Relaxed structures: Fm-3m SnF3(110) on I-42d CuGaSe2(101)

2 cells of SnF3(110) on 3 of CuGaSe2(101), with [1-1-2] along [1-3-1]; the film is strained by +0.8% and −3.4% in the plane and −1.0% along its normal. The learned potential PET-MAD placed the film on the substrate, for up to three pairs of terminations. DFT then relaxed up to 6 Å on each side of the interface, with the rest of the substrate held and the rest of the film rigid, and the same atoms of each slab alone.

The interface (30 Cu, 72 F, 30 Ga, 60 Se and 24 Sn atoms), relaxed in r2SCAN+rVV10:
216
Lattice="8.3915 6.1885 0 -8.3915 6.1885 0 0 0 56" pbc="T T F"
Se -1.78 1.667 6.981
Se -4.577 7.855 6.981
Se 1.018 7.855 6.981
Cu -0.081 0.382 7.672
Cu -2.878 6.571 7.672
Cu 2.717 6.571 7.672
Cu -0.322 2.949 8.267
Cu -3.119 9.137 8.267
Cu 2.475 9.137 8.267
Se -6.889 5.226 8.565
Se -1.294 5.226 8.565
Se 4.3 5.226 8.565
Ga -5.51 7.199 9.073
Ga 0.085 7.199 9.073
Ga 5.679 7.199 9.073
Se 1.42 2.841 9.818
Se -1.377 9.029 9.818
Se 4.217 9.029 9.818
Ga -2.793 4.752 10.415
Ga 2.802 4.752 10.415
Ga 0.004 10.941 10.415
Se -4.199 6.607 11.053
Se 1.395 6.607 11.053
Se 6.989 6.607 11.053
Cu -0.005 2.265 11.656
Cu -2.803 8.454 11.656
Cu 2.792 8.454 11.656
Se -1.377 4.126 12.28
Se 4.217 4.126 12.28
Se 1.42 10.314 12.28
Cu -5.594 5.989 12.904
Cu 0 5.989 12.904
Cu 5.594 5.989 12.904
Se 1.399 1.654 13.508
Se -1.399 7.842 13.508
Se 4.196 7.842 13.508
Ga -2.797 3.527 14.151
Ga 2.797 3.527 14.151
Ga 0 9.715 14.151
Se -4.217 5.39 14.775
Se 1.377 5.39 14.775
Se 6.971 5.39 14.775
Ga 0 1.065 15.399
Ga -2.797 7.253 15.399
Ga 2.797 7.253 15.399
Se -1.399 2.938 16.042
Se -4.196 9.126 16.042
Se 1.399 9.126 16.042
Cu -5.594 4.791 16.646
Cu 0 4.791 16.646
Cu 5.594 4.791 16.646
Se -6.971 6.654 17.27
Se -1.377 6.654 17.27
Se 4.217 6.654 17.27
Cu -2.797 2.329 17.894
Cu 2.797 2.329 17.894
Cu 0 8.518 17.894
Se -4.196 4.183 18.499
Se 1.399 4.183 18.499
Se -1.399 10.371 18.499
Ga -2.797 6.055 19.142
Ga 2.797 6.055 19.142
Ga 0 12.244 19.142
Se -1.42 1.73 19.765
Se -4.217 7.919 19.765
Se 1.377 7.919 19.765
Ga 0 3.593 20.389
Ga -2.797 9.782 20.389
Ga 2.797 9.782 20.389
Se -6.993 5.466 21.032
Se -1.399 5.466 21.032
Se 4.196 5.466 21.032
Cu -5.594 7.32 21.637
Cu 0 7.32 21.637
Cu 5.594 7.32 21.637
Se 1.42 2.994 22.261
Se -1.377 9.183 22.261
Se 4.217 9.183 22.261
Cu -2.797 4.858 22.884
Cu 2.797 4.858 22.884
Cu 0 11.046 22.884
Se -4.196 6.711 23.489
Se 1.399 6.711 23.489
Se 6.993 6.711 23.489
Ga 0 2.396 24.132
Ga -2.797 8.584 24.132
Ga 2.797 8.584 24.132
Se -1.42 4.259 24.756
Se 4.174 4.259 24.756
Se 1.377 10.447 24.756
Ga -5.594 6.122 25.38
Ga 0 6.122 25.38
Ga 5.594 6.122 25.38
Se 1.384 1.795 26.03
Se -1.411 7.972 26.032
Se 4.19 7.986 26.033
Cu -2.781 3.64 26.633
Cu 2.751 3.676 26.587
Cu -0.076 9.878 26.573
Se -4.14 5.529 27.252
Se 1.371 5.498 27.275
Se 6.997 5.555 27.273
Cu 0.049 1.177 27.935
Cu 2.826 7.305 27.891
Cu -2.664 7.31 27.999
Se -4.106 9.219 28.3
Se 1.414 9.232 28.332
Se -1.366 3.064 28.495
Ga -5.718 4.997 28.993
Ga 5.573 4.904 29.148
Ga 0.066 4.941 29.276
Se 4.021 6.644 29.846
Se -7.019 6.796 29.842
Se -1.375 6.775 29.951
Ga -2.962 2.307 30.08
Ga 2.765 2.563 30.051
Ga -0.098 8.803 30.128
Se -4.19 4.329 30.867
Se 1.51 4.304 31.04
Se -1.444 10.53 31.03
F -4.332 8.374 31.45
F 1.304 8.559 31.5
F -1.992 1.521 31.707
Sn 2.55 9.722 32.691
F 1.238 11.161 32.662
F -1.912 3.909 32.853
Sn -2.718 8.216 32.972
F 4.151 8.247 33.083
Sn 1.799 1.675 33.323
Sn -2.295 2.175 33.575
F -4.482 7.779 33.945
F -4.971 4.675 34.105
F 1.726 8.771 34.148
F -0.493 1.87 34.202
F 2.017 3.397 34.566
F -2.33 6.225 34.611
F 5.722 6.642 34.631
F -2.953 10.004 34.58
F -2.995 3.236 35.13
F -6.673 6.9 35.137
F -0.615 11.055 35.507
F -0.57 4.429 35.782
Sn -6.454 4.971 35.999
Sn 1.76 4.844 36.101
Sn -2.436 5.005 36.099
Sn 5.942 5.04 36.057
F 4.039 5.383 36.372
F -4.308 5.473 36.529
F -2.496 3.611 37.458
F -1.884 6.336 37.451
F 6.507 6.336 37.451
F -2.496 9.8 37.458
F 2.302 3.235 37.667
F -6.696 6.701 37.675
F 1.696 6.701 37.675
F 2.302 9.424 37.667
Sn -2.195 1.879 39.084
Sn 2.001 1.877 39.083
F 0.084 2.335 39.088
F -4.473 7.609 39.075
F 3.918 7.609 39.075
Sn -2.195 8.067 39.084
Sn 2.001 8.065 39.083
F 0.084 8.523 39.088
F 2.311 3.242 40.49
F -6.691 6.706 40.496
F 1.7 6.706 40.496
F 2.311 9.43 40.49
F -2.5 3.607 40.713
F -1.894 6.329 40.706
F 6.498 6.329 40.706
F -2.5 9.796 40.713
F -0.277 4.515 42.114
Sn -6.391 4.973 42.123
Sn -2.195 4.971 42.122
Sn 2.001 4.973 42.123
Sn 6.197 4.971 42.122
F -4.112 5.429 42.127
F 4.279 5.429 42.127
F -0.277 10.703 42.114
F -2.496 3.611 43.535
F -1.884 6.336 43.528
F 6.507 6.336 43.528
F -2.496 9.8 43.535
F 2.302 3.235 43.745
F 2.302 9.424 43.745
F -6.696 6.701 43.752
F 1.696 6.701 43.752
F -4.07 7.762 44.77
F 4.322 7.762 44.77
Sn 2.417 1.792 45.1
Sn -1.751 1.898 45.115
Sn 2.417 7.981 45.1
Sn -1.751 8.086 45.115
F 0.644 1.975 45.87
F 0.644 8.164 45.87
F -5.711 6.276 46.224
F 2.68 6.276 46.224
F 2.936 3.347 46.326
F 2.936 9.536 46.326
F -1.935 6.308 46.479
F 6.456 6.308 46.479
F -2.101 3.364 46.822
F -2.101 9.552 46.822
F 0.522 4.704 47.053
F 0.522 10.893 47.053
Sn -6.02 4.827 47.735
Sn 2.372 4.827 47.735
F -4.024 5.046 47.874
F 4.367 5.046 47.874
Sn -1.773 4.969 48.057
Sn 6.619 4.969 48.057
F -6.432 6.292 48.885
F 1.96 6.292 48.885
F 2.308 3.372 48.959
F 2.308 9.561 48.959

The strained slab of Fm-3m SnF3(110) alone (72 F and 24 Sn atoms), relaxed in r2SCAN+rVV10:
96
Lattice="8.3915 6.1885 0 -8.3915 6.1885 0 0 0 30.24" pbc="T T F"
F -2.102 3.359 6.803
F -2.136 9.55 6.789
F -2.025 6.637 6.991
F 6.381 6.635 7.005
F 3.964 8.05 7.748
Sn 1.609 1.866 7.788
F -4.44 8.046 7.753
Sn 1.613 8.056 7.784
Sn -2.466 8.162 8.042
Sn -2.457 1.973 8.051
F -0.627 2.048 8.849
F -0.629 8.241 8.822
F 2.018 3.412 9.084
F 2.018 9.599 9.084
F -6.491 6.599 9.231
F 1.897 6.6 9.226
F -3.049 3.501 9.381
F -3.047 9.687 9.379
F -2.903 6.787 9.564
F 5.486 6.788 9.57
F -0.839 4.947 9.776
F -0.839 11.137 9.776
Sn -2.57 5.064 10.621
Sn 5.821 5.063 10.622
Sn 1.568 4.935 10.671
Sn 1.569 11.124 10.674
F -4.497 5.227 10.937
F 3.894 5.223 10.935
F -2.435 3.615 11.97
F -1.824 6.34 11.963
F 6.568 6.34 11.963
F -2.435 9.804 11.97
F 2.363 3.239 12.18
F -6.635 6.705 12.187
F 1.756 6.705 12.187
F 2.363 9.428 12.18
Sn -2.134 1.883 13.596
Sn 2.062 1.881 13.595
F 0.145 2.339 13.601
F -4.412 7.613 13.588
F 3.979 7.613 13.588
Sn -2.134 8.071 13.596
Sn 2.062 8.069 13.595
F 0.144 8.527 13.601
F 2.372 3.246 15.002
F -6.631 6.71 15.009
F 1.761 6.71 15.009
F 2.372 9.434 15.002
F -2.439 3.611 15.226
F -1.833 6.333 15.218
F 6.559 6.333 15.218
F -2.439 9.8 15.226
F -0.217 4.519 16.627
Sn -6.33 4.977 16.635
Sn -2.134 4.975 16.634
Sn 2.062 4.977 16.635
Sn 6.258 4.975 16.634
F -4.051 5.433 16.639
F 4.34 5.433 16.639
F -0.217 10.707 16.627
F -2.435 3.615 18.047
F -1.824 6.34 18.041
F 6.568 6.34 18.041
F -2.435 9.804 18.047
F 2.363 3.239 18.257
F -6.635 6.705 18.264
F 1.756 6.705 18.264
F 2.363 9.428 18.257
F -4.009 7.766 19.282
F 4.382 7.766 19.282
Sn -1.69 1.902 19.628
Sn -5.914 7.984 19.613
Sn 2.478 7.984 19.613
Sn -1.69 8.09 19.628
F 0.705 1.979 20.382
F 0.705 8.168 20.382
F -5.651 6.28 20.736
F 2.741 6.28 20.736
F 2.997 3.351 20.838
F 2.997 9.54 20.838
F -1.875 6.312 20.991
F 6.517 6.312 20.991
F -2.041 3.368 21.335
F -2.041 9.556 21.335
F 0.583 4.708 21.566
F 0.583 10.897 21.566
Sn -5.959 4.831 22.247
Sn 2.432 4.831 22.247
F -3.964 5.05 22.387
F 4.428 5.05 22.387
Sn -1.712 4.973 22.57
Sn 6.68 4.973 22.57
F -6.371 6.296 23.398
F 2.021 6.296 23.398
F 2.369 3.376 23.472
F 2.369 9.565 23.472

The interface (30 Cu, 72 F, 30 Ga, 60 Se and 24 Sn atoms), relaxed in r2SCAN+rVV10:
216
Lattice="8.3915 6.1885 0 -8.3915 6.1885 0 0 0 56" pbc="T T F"
Se -6.977 5.305 7.229
Se -1.382 5.305 7.229
Se 4.212 5.305 7.229
Se 1.314 2.914 8.24
Se -1.483 9.103 8.24
Se 4.111 9.103 8.24
Ga -5.987 7.027 8.417
Ga -0.393 7.027 8.417
Ga 5.201 7.027 8.417
Ga -2.809 4.657 9.014
Ga 2.785 4.657 9.014
Ga -0.012 10.845 9.014
Se -4.11 6.612 9.793
Se 1.484 6.612 9.793
Se 7.079 6.612 9.793
Cu 0.112 2.336 10.233
Cu -2.685 8.524 10.233
Cu 2.91 8.524 10.233
Se -1.396 4.105 10.93
Se 4.198 4.105 10.93
Se 1.401 10.294 10.93
Cu -5.627 5.978 11.546
Cu -0.032 5.978 11.546
Cu 5.562 5.978 11.546
Se 1.394 1.666 12.165
Se -1.404 7.855 12.165
Se 4.191 7.855 12.165
Ga -2.797 3.527 12.806
Ga 2.797 3.527 12.806
Ga 0 9.715 12.806
Se -4.217 5.39 13.429
Se 1.377 5.39 13.429
Se 6.971 5.39 13.429
Ga 0 1.065 14.053
Ga -2.797 7.253 14.053
Ga 2.797 7.253 14.053
Se -1.399 2.938 14.696
Se -4.196 9.126 14.696
Se 1.399 9.126 14.696
Cu -5.594 4.791 15.301
Cu 0 4.791 15.301
Cu 5.594 4.791 15.301
Se -6.971 6.654 15.924
Se -1.377 6.654 15.924
Se 4.217 6.654 15.924
Cu -2.797 2.329 16.548
Cu 2.797 2.329 16.548
Cu 0 8.518 16.548
Se -4.196 4.183 17.153
Se 1.399 4.183 17.153
Se -1.399 10.371 17.153
Ga -2.797 6.055 17.796
Ga 2.797 6.055 17.796
Ga 0 12.244 17.796
Se -1.42 1.73 18.419
Se -4.217 7.919 18.419
Se 1.377 7.919 18.419
Ga 0 3.593 19.043
Ga -2.797 9.782 19.043
Ga 2.797 9.782 19.043
Se -6.993 5.466 19.686
Se -1.399 5.466 19.686
Se 4.196 5.466 19.686
Cu -5.594 7.32 20.291
Cu 0 7.32 20.291
Cu 5.594 7.32 20.291
Se 1.42 2.994 20.915
Se -1.377 9.183 20.915
Se 4.217 9.183 20.915
Cu -2.797 4.858 21.538
Cu 2.797 4.858 21.538
Cu 0 11.046 21.538
Se -4.196 6.711 22.143
Se 1.399 6.711 22.143
Se 6.993 6.711 22.143
Ga 0 2.396 22.786
Ga -2.797 8.584 22.786
Ga 2.797 8.584 22.786
Se -1.42 4.259 23.41
Se 4.174 4.259 23.41
Se 1.377 10.447 23.41
Ga -5.594 6.122 24.034
Ga 0 6.122 24.034
Ga 5.594 6.122 24.034
Se 1.399 1.806 24.677
Se -1.399 7.995 24.677
Se 4.196 7.995 24.677
Cu -2.797 3.66 25.281
Cu 2.797 3.66 25.281
Cu 0 9.848 25.281
Se -4.174 5.523 25.905
Se 1.42 5.523 25.905
Se 7.014 5.523 25.905
Cu 0.053 1.151 26.562
Cu 2.858 7.341 26.557
Cu -2.778 7.375 26.555
Se -1.345 3.029 27.07
Se -4.234 9.194 27.126
Se 1.441 9.2 27.09
Ga 5.553 4.89 27.747
Ga -5.615 4.91 27.772
Ga 0 4.901 27.788
Se -1.394 6.782 28.419
Se 4.217 6.796 28.432
Se -7.071 6.729 28.487
Ga -2.641 2.436 29.041
Ga 2.802 2.438 29.094
Ga 0.188 8.557 29.073
Se -4.07 4.398 29.536
Se -1.343 10.403 29.512
Se 1.518 4.463 29.612
Cu -3.087 6.641 30.07
Cu 8.254 6.117 30.353
Cu 2.874 6.434 30.443
Cu -2.792 9.229 30.923
Se -1.46 1.791 30.976
Cu -0.12 3.622 31.058
Se -4.671 7.976 31.15
Se 1.225 7.97 31.117
Cu 3.001 9.374 31.064
F 4.381 5.588 31.583
F -2.698 5.866 32.141
F -3.705 3.198 32.38
F -5.53 5.096 32.479
F -2.024 10.021 32.591
Sn -0.109 11.468 32.867
Sn 0.222 4.963 33.173
F 2.171 5.47 33.168
Sn -3.822 4.869 33.414
Sn 4.585 5.011 33.574
F 6.586 6.07 33.764
F -7.664 6.687 34.078
F -0.196 6.7 34.088
F 4.062 7.186 34.181
F 2.983 2.744 34.268
F 0.188 10.068 34.307
F -2.166 4.621 34.39
F -4.365 6.433 34.577
F -4.879 3.685 34.692
F 0.561 3.961 34.868
F -2.873 8.593 35.447
Sn -0.367 8.268 35.748
Sn -0.24 1.962 35.761
F 1.897 7.823 35.792
Sn -4.723 8.086 35.849
Sn 3.842 8.187 35.847
F -2.66 2.411 35.871
F 1.817 1.424 36.392
F 3.568 3.336 37.208
F -4.212 6.8 37.215
F 4.18 6.8 37.215
F 3.568 9.525 37.208
F -0.012 3.702 37.432
F -0.618 6.424 37.424
F 7.773 6.424 37.424
F -0.012 9.89 37.432
F -2.235 4.609 38.833
F 6.157 4.609 38.833
Sn -4.513 5.068 38.841
Sn -0.317 5.066 38.84
Sn 3.879 5.068 38.841
F -6.791 5.524 38.845
F 1.6 5.524 38.845
Sn -0.317 11.254 38.84
F -0.627 6.431 40.247
F 7.764 6.431 40.247
F -0.016 3.706 40.253
F -0.016 9.895 40.253
F 3.578 3.33 40.463
F -4.207 6.796 40.47
F 4.184 6.796 40.47
F 3.578 9.518 40.463
F 1.961 1.515 41.871
Sn -0.317 1.973 41.88
F -2.595 2.43 41.884
F 1.961 7.704 41.871
Sn -4.513 8.16 41.879
Sn -0.317 8.162 41.88
Sn 3.879 8.16 41.879
F -2.595 8.618 41.884
F 3.568 3.336 43.286
F -4.212 6.8 43.292
F 4.18 6.8 43.292
F 3.568 9.525 43.286
F -0.012 3.702 43.509
F -0.618 6.424 43.502
F 7.773 6.424 43.502
F -0.012 9.89 43.509
F -2.638 4.762 44.527
F 5.754 4.762 44.527
Sn -0.733 4.981 44.857
Sn -4.957 5.087 44.873
Sn 3.435 5.087 44.873
Sn -0.733 11.169 44.857
F 1.04 5.164 45.627
F 1.04 11.353 45.627
F -0.996 3.277 45.981
F -0.996 9.465 45.981
F -1.252 6.536 46.083
F 7.14 6.536 46.083
F 3.619 3.308 46.236
F 3.619 9.497 46.236
F -4.606 6.553 46.579
F 3.785 6.553 46.579
F 1.162 1.705 46.81
F 1.162 7.893 46.81
Sn -0.688 1.827 47.492
Sn -0.688 8.016 47.492
F -2.683 2.046 47.631
F -2.683 8.235 47.631
Sn -4.935 8.158 47.815
Sn 3.457 8.158 47.815
F -0.276 3.292 48.642
F -0.276 9.481 48.642
F -0.624 6.561 48.717
F 7.768 6.561 48.717
